Relaxed surfaces of Zr3S4 (Cmmm)

Miller indices refer to the conventional cell with roughly a = 7.3 Å, b = 10.2 Å, c = 3.7 Å. A slab's termination, or an adsorbate's site, needn't be the most stable one. Unless it was free, the lattice is the bulk crystal's, which may come from another functional.

A (001) slab (8 S and 6 Zr atoms), relaxed in RPBE with the first 7 atoms held:
14
Lattice="6.3507 0 0 -1.9506 6.0437 0 0 0 20.5153" pbc="T T F"
Zr 3.175 0 9.338
S 1.109 1.523 9.338
Zr -0.975 3.022 9.338
S 3.291 4.52 9.338
Zr 0 0 11.177
S 4.188 1.575 11.177
S 0.213 4.469 11.177
S 4.339 1.464 7.438
S 0.061 4.579 7.438
Zr 0 0 7.83
Zr 3.175 0 12.707
Zr -0.975 3.022 12.707
S 1.075 1.477 13.168
S 3.325 4.567 13.168

A (001) slab (8 S and 6 Zr atoms), relaxed in RPBE with the first 7 atoms held:
14
Lattice="6.3507 0 0 -1.9506 6.0437 0 0 0 20.5153" pbc="T T F"
S 1.075 1.477 6.097
S 3.325 4.567 6.097
Zr 3.175 0 6.559
Zr -0.975 3.022 6.559
Zr 0 0 8.088
S 4.188 1.575 8.088
S 0.213 4.469 8.088
Zr 3.175 0 9.916
S 1.188 1.632 9.891
Zr -0.975 3.022 9.916
S 3.212 4.412 9.891
Zr 0 0 11.302
S 4.367 1.445 11.803
S 0.034 4.599 11.803

A (001) slab with H added as an adsorbate (1 H, 8 S and 6 Zr atoms), relaxed in RPBE with the first 7 atoms held:
15
Lattice="6.3507 0 0 -1.9506 6.0437 0 0 0 20.5153" pbc="T T F"
S 4.339 1.464 6.188
S 0.061 4.579 6.188
Zr 0 0 6.58
Zr 3.175 0 8.088
S 1.109 1.523 8.088
Zr -0.975 3.022 8.088
S 3.291 4.52 8.088
S 4.125 1.62 9.776
Zr 6.261 0.065 10.039
S 0.144 4.519 9.962
Zr 3.201 0.221 11.503
Zr 5.173 2.93 11.501
S 0.993 1.546 11.888
S 3.234 4.624 11.888
H 4.157 1.599 12.698

A (001) slab (8 S and 6 Zr atoms), relaxed in RPBE with the first 7 atoms held:
14
Lattice="6.3507 0 0 -1.9506 6.0437 0 0 0 20.5153" pbc="T T F"
S 4.339 1.464 6.188
S 0.061 4.579 6.188
Zr 0 0 6.58
Zr 3.175 0 8.088
S 1.109 1.523 8.088
Zr -0.975 3.022 8.088
S 3.291 4.52 8.088
S 4.205 1.562 9.889
S 0.196 4.481 9.887
Zr 0.001 0 10.106
Zr 3.174 0 11.436
Zr -0.975 3.024 11.435
S 1.104 1.517 11.93
S 3.297 4.527 11.93
